Relaxed structures from a DFT study of CH3C(O)CHCCH2 adsorbed on Al/Ir-terminated IrAl(110)

They can include metastable forms and reference structures, such as a clean host or a free molecule. Learned potentials proposed many of the starting structures, and made any amorphous part.

A slab (Al32C5H6Ir32O), relaxed in rev-vdW-DF2 with the first 32 atoms held:
76
Lattice="10.4141 0 0 -3.4714 9.8185 0 0 0 25" pbc="T T F"
Ir 0.868 1.227 6
Al 3.471 1.227 6
Ir 6.075 1.227 6
Al 8.678 1.227 6
Al 0 3.682 6
Ir 2.603 3.682 6
Al 5.207 3.682 6
Ir 7.81 3.682 6
Ir -0.868 6.136 6
Al 1.736 6.136 6
Ir 4.339 6.136 6
Al 6.943 6.136 6
Al -1.736 8.591 6
Ir 0.868 8.591 6
Al 3.471 8.591 6
Ir 6.075 8.591 6
Al 0 0 8.126
Ir 2.603 0 8.126
Al 5.207 0 8.126
Ir 7.81 0 8.126
Ir -0.868 2.455 8.126
Al 1.736 2.455 8.126
Ir 4.339 2.455 8.126
Al 6.943 2.455 8.126
Al -1.736 4.909 8.126
Ir 0.868 4.909 8.126
Al 3.471 4.909 8.126
Ir 6.075 4.909 8.126
Ir -2.603 7.364 8.126
Al 0 7.364 8.126
Ir 2.603 7.364 8.126
Al 5.207 7.364 8.126
Ir 6.104 1.194 10.208
Ir 0.845 1.255 10.214
Ir 2.6 3.682 10.201
Ir 7.834 3.671 10.197
Ir -0.865 6.133 10.194
Ir 4.337 6.141 10.202
Ir 0.87 8.59 10.198
Ir 6.042 8.606 10.217
Al 3.473 1.227 10.258
Al 8.681 1.226 10.297
Al 0.009 3.697 10.293
Al 5.202 3.678 10.267
Al 1.737 6.135 10.257
Al 6.933 6.145 10.25
Al -1.737 8.597 10.274
Al 3.471 8.57 10.304
Ir 6.085 4.933 12.248
Ir 2.637 0.018 12.275
Ir 4.32 2.435 12.269
Ir 0.886 4.936 12.284
Ir 2.581 7.33 12.278
Ir 7.789 7.34 12.255
Ir 7.853 0.065 12.426
Ir 9.522 2.401 12.388
Al 6.875 2.504 12.408
Al -3.389 9.768 12.447
Al 1.72 2.465 12.523
Al -1.718 4.893 12.482
Al 3.496 4.89 12.511
Al -0.029 7.378 12.511
Al 1.768 9.812 12.518
Al 5.171 7.376 12.816
C 8.54 0.509 14.303
C 8.83 1.97 14.405
O 5.176 7.31 14.645
H 7.913 2.531 14.67
H 9.598 2.228 15.153
C 5.387 9.558 15.427
C 5.363 8.161 15.591
H 9.125 0.297 16.332
H 6.533 6.965 16.907
C 5.603 7.555 16.941
H 4.79 6.853 17.176
H 5.68 8.31 17.732

A slab (Al32C5H6Ir32O), relaxed in rev-vdW-DF2 with the first 32 atoms held:
76
Lattice="10.4141 0 0 -3.4714 9.8185 0 0 0 25" pbc="T T F"
Ir 0.868 1.227 6
Al 3.471 1.227 6
Ir 6.075 1.227 6
Al 8.678 1.227 6
Al 0 3.682 6
Ir 2.603 3.682 6
Al 5.207 3.682 6
Ir 7.81 3.682 6
Ir -0.868 6.136 6
Al 1.736 6.136 6
Ir 4.339 6.136 6
Al 6.943 6.136 6
Al -1.736 8.591 6
Ir 0.868 8.591 6
Al 3.471 8.591 6
Ir 6.075 8.591 6
Al 0 0 8.126
Ir 2.603 0 8.126
Al 5.207 0 8.126
Ir 7.81 0 8.126
Ir -0.868 2.455 8.126
Al 1.736 2.455 8.126
Ir 4.339 2.455 8.126
Al 6.943 2.455 8.126
Al -1.736 4.909 8.126
Ir 0.868 4.909 8.126
Al 3.471 4.909 8.126
Ir 6.075 4.909 8.126
Ir -2.603 7.364 8.126
Al 0 7.364 8.126
Ir 2.603 7.364 8.126
Al 5.207 7.364 8.126
Ir 0.886 1.213 10.196
Ir 6.043 1.229 10.232
Al 8.683 1.231 10.234
Ir 2.633 3.67 10.207
Ir 7.809 3.688 10.188
Ir -0.871 6.136 10.191
Al 1.738 6.138 10.242
Ir 4.344 6.138 10.197
Ir 0.85 8.623 10.231
Ir 6.073 8.579 10.191
Al 3.456 1.232 10.33
Al 0.026 3.674 10.281
Al 5.207 3.687 10.291
Al 6.939 6.133 10.252
Al -1.751 8.573 10.271
Al 3.466 8.593 10.282
Ir 2.495 0.023 12.341
Ir 7.857 0.043 12.252
Ir 9.544 2.442 12.252
Ir 0.881 4.946 12.263
Ir 6.099 4.942 12.274
Ir 2.582 7.329 12.264
Ir 7.784 7.316 12.272
Ir 4.243 2.535 12.383
Al 6.946 2.479 12.416
Al -0.02 7.385 12.448
Al 6.929 9.811 12.449
Al -1.712 4.897 12.502
Al 3.466 4.93 12.524
Al 5.178 7.382 12.504
Al 1.912 9.727 12.691
Al 1.661 2.583 12.902
C 4.373 0.901 14.092
C 3.108 0.222 14.449
C 4.708 2.21 14.533
O 1.657 2.129 14.712
H 5.765 2.43 14.729
C 1.925 0.877 14.938
H -0.225 9.041 14.879
H 4.03 2.759 15.195
H -0.065 0.389 15.576
C 0.976 0.153 15.844
H -2.335 8.887 15.835
H 1.136 0.532 16.868

A slab (Al32C5H6Ir32O), relaxed in rev-vdW-DF2 with the first 32 atoms held:
76
Lattice="10.4141 0 0 -3.4714 9.8185 0 0 0 25" pbc="T T F"
Ir 0.868 1.227 6
Al 3.471 1.227 6
Ir 6.075 1.227 6
Al 8.678 1.227 6
Al 0 3.682 6
Ir 2.603 3.682 6
Al 5.207 3.682 6
Ir 7.81 3.682 6
Ir -0.868 6.136 6
Al 1.736 6.136 6
Ir 4.339 6.136 6
Al 6.943 6.136 6
Al -1.736 8.591 6
Ir 0.868 8.591 6
Al 3.471 8.591 6
Ir 6.075 8.591 6
Al 0 0 8.126
Ir 2.603 0 8.126
Al 5.207 0 8.126
Ir 7.81 0 8.126
Ir -0.868 2.455 8.126
Al 1.736 2.455 8.126
Ir 4.339 2.455 8.126
Al 6.943 2.455 8.126
Al -1.736 4.909 8.126
Ir 0.868 4.909 8.126
Al 3.471 4.909 8.126
Ir 6.075 4.909 8.126
Ir -2.603 7.364 8.126
Al 0 7.364 8.126
Ir 2.603 7.364 8.126
Al 5.207 7.364 8.126
Ir 6.104 1.193 10.208
Ir 0.845 1.255 10.214
Ir 2.6 3.682 10.201
Ir 7.835 3.671 10.197
Ir -0.865 6.133 10.194
Ir 4.336 6.141 10.202
Ir 0.869 8.59 10.198
Ir 6.042 8.606 10.217
Al 3.472 1.227 10.257
Al 8.682 1.226 10.297
Al 0.009 3.696 10.293
Al 5.202 3.678 10.268
Al 1.736 6.134 10.257
Al 6.933 6.145 10.251
Al -1.738 8.597 10.275
Al 3.471 8.569 10.304
Ir 6.084 4.933 12.248
Ir 2.637 0.018 12.275
Ir 4.32 2.434 12.268
Ir 0.885 4.935 12.284
Ir 2.58 7.329 12.277
Ir 7.787 7.339 12.256
Ir 7.853 0.064 12.425
Ir 9.521 2.4 12.39
Al 6.875 2.504 12.409
Al -3.39 9.767 12.446
Al 1.72 2.465 12.522
Al -1.718 4.893 12.483
Al 3.496 4.889 12.51
Al -0.03 7.377 12.511
Al 1.768 9.811 12.517
Al 5.171 7.375 12.817
C 8.527 0.502 14.308
C 8.839 1.958 14.407
O 5.144 7.304 14.646
H 7.931 2.531 14.681
H 9.614 2.203 15.152
C 5.334 9.548 15.439
C 5.295 8.152 15.601
H 9.054 0.285 16.351
H 6.373 6.918 16.964
C 5.465 7.542 16.96
H 4.617 6.871 17.164
H 5.537 8.296 17.752

A slab (Al32C5H6Ir32O), relaxed in rev-vdW-DF2 with the first 32 atoms held:
76
Lattice="10.4141 0 0 -3.4714 9.8185 0 0 0 25" pbc="T T F"
Ir 0.868 1.227 6
Al 3.471 1.227 6
Ir 6.075 1.227 6
Al 8.678 1.227 6
Al 0 3.682 6
Ir 2.603 3.682 6
Al 5.207 3.682 6
Ir 7.81 3.682 6
Ir -0.868 6.136 6
Al 1.736 6.136 6
Ir 4.339 6.136 6
Al 6.943 6.136 6
Al -1.736 8.591 6
Ir 0.868 8.591 6
Al 3.471 8.591 6
Ir 6.075 8.591 6
Al 0 0 8.126
Ir 2.603 0 8.126
Al 5.207 0 8.126
Ir 7.81 0 8.126
Ir -0.868 2.455 8.126
Al 1.736 2.455 8.126
Ir 4.339 2.455 8.126
Al 6.943 2.455 8.126
Al -1.736 4.909 8.126
Ir 0.868 4.909 8.126
Al 3.471 4.909 8.126
Ir 6.075 4.909 8.126
Ir -2.603 7.364 8.126
Al 0 7.364 8.126
Ir 2.603 7.364 8.126
Al 5.207 7.364 8.126
Ir 6.076 1.229 10.183
Al 0.007 3.68 10.24
Ir 2.606 3.67 10.197
Al 5.208 3.682 10.241
Ir 7.803 3.686 10.184
Ir 4.348 6.13 10.186
Ir -0.902 6.152 10.207
Ir 0.859 8.601 10.188
Al 3.474 8.585 10.236
Ir 6.116 8.589 10.239
Ir 0.898 1.204 10.295
Al 3.473 1.227 10.298
Al 8.679 1.223 10.262
Al 1.736 6.133 10.258
Al 6.944 6.133 10.292
Al -1.723 8.601 10.336
Ir 9.521 2.508 12.236
Ir 0.887 4.873 12.247
Ir 4.308 9.778 12.246
Ir 4.381 2.494 12.251
Ir 6.052 4.862 12.269
Ir 2.644 7.35 12.256
Ir -2.517 7.27 12.398
Al 5.216 7.327 12.416
Ir -0.65 9.698 12.398
Al 5.281 0 12.502
Al 6.963 2.426 12.515
Al 3.461 4.904 12.533
Al 8.679 4.885 12.524
Al 0.093 7.271 12.461
Al 10.26 0.109 12.598
Al 1.743 2.486 12.693
C -2.688 8.966 14.061
O 1.614 1.998 14.452
C 7.301 7.675 14.492
C -1.382 9.444 14.499
C 2.411 0.986 14.743
H 6.23 7.516 14.673
H -0.756 8.734 15.059
H 4.133 2.194 15.186
H -2.491 7.111 15.2
C 3.597 1.326 15.599
H 4.29 0.483 15.717
H 3.208 1.617 16.59

A slab (Al32C5H6Ir32O), relaxed in rev-vdW-DF2 with the first 32 atoms held:
76
Lattice="10.4141 0 0 -3.4714 9.8185 0 0 0 25" pbc="T T F"
Ir 0.868 1.227 6
Al 3.471 1.227 6
Ir 6.075 1.227 6
Al 8.678 1.227 6
Al 0 3.682 6
Ir 2.603 3.682 6
Al 5.207 3.682 6
Ir 7.81 3.682 6
Ir -0.868 6.136 6
Al 1.736 6.136 6
Ir 4.339 6.136 6
Al 6.943 6.136 6
Al -1.736 8.591 6
Ir 0.868 8.591 6
Al 3.471 8.591 6
Ir 6.075 8.591 6
Al 0 0 8.126
Ir 2.603 0 8.126
Al 5.207 0 8.126
Ir 7.81 0 8.126
Ir -0.868 2.455 8.126
Al 1.736 2.455 8.126
Ir 4.339 2.455 8.126
Al 6.943 2.455 8.126
Al -1.736 4.909 8.126
Ir 0.868 4.909 8.126
Al 3.471 4.909 8.126
Ir 6.075 4.909 8.126
Ir -2.603 7.364 8.126
Al 0 7.364 8.126
Ir 2.603 7.364 8.126
Al 5.207 7.364 8.126
Ir 6.104 1.193 10.208
Ir 0.845 1.255 10.214
Ir 2.6 3.682 10.201
Ir 7.835 3.67 10.197
Ir -0.865 6.133 10.194
Ir 4.337 6.141 10.202
Ir 0.869 8.59 10.198
Ir 6.042 8.606 10.217
Al 3.473 1.227 10.257
Al 8.682 1.226 10.297
Al 0.009 3.696 10.293
Al 5.202 3.677 10.267
Al 1.736 6.134 10.256
Al 6.933 6.144 10.25
Al -1.738 8.597 10.275
Al 3.471 8.569 10.304
Ir 6.085 4.933 12.248
Ir 2.637 0.018 12.275
Ir 4.32 2.434 12.268
Ir 0.885 4.935 12.284
Ir 2.579 7.329 12.277
Ir 7.787 7.339 12.256
Ir 7.853 0.064 12.425
Ir 9.522 2.4 12.39
Al 6.876 2.503 12.409
Al -3.389 9.767 12.446
Al 1.72 2.465 12.522
Al -1.718 4.892 12.483
Al 3.496 4.889 12.51
Al -0.03 7.377 12.511
Al 1.768 9.811 12.517
Al 5.171 7.375 12.815
C 8.531 0.5 14.307
C 8.841 1.956 14.408
O 5.145 7.301 14.643
H 7.933 2.528 14.683
H 9.617 2.201 15.152
C 5.342 9.545 15.437
C 5.3 8.149 15.598
H 9.064 0.281 16.348
H 6.379 6.91 16.956
C 5.474 7.538 16.956
H 4.624 6.869 17.163
H 5.551 8.29 17.749
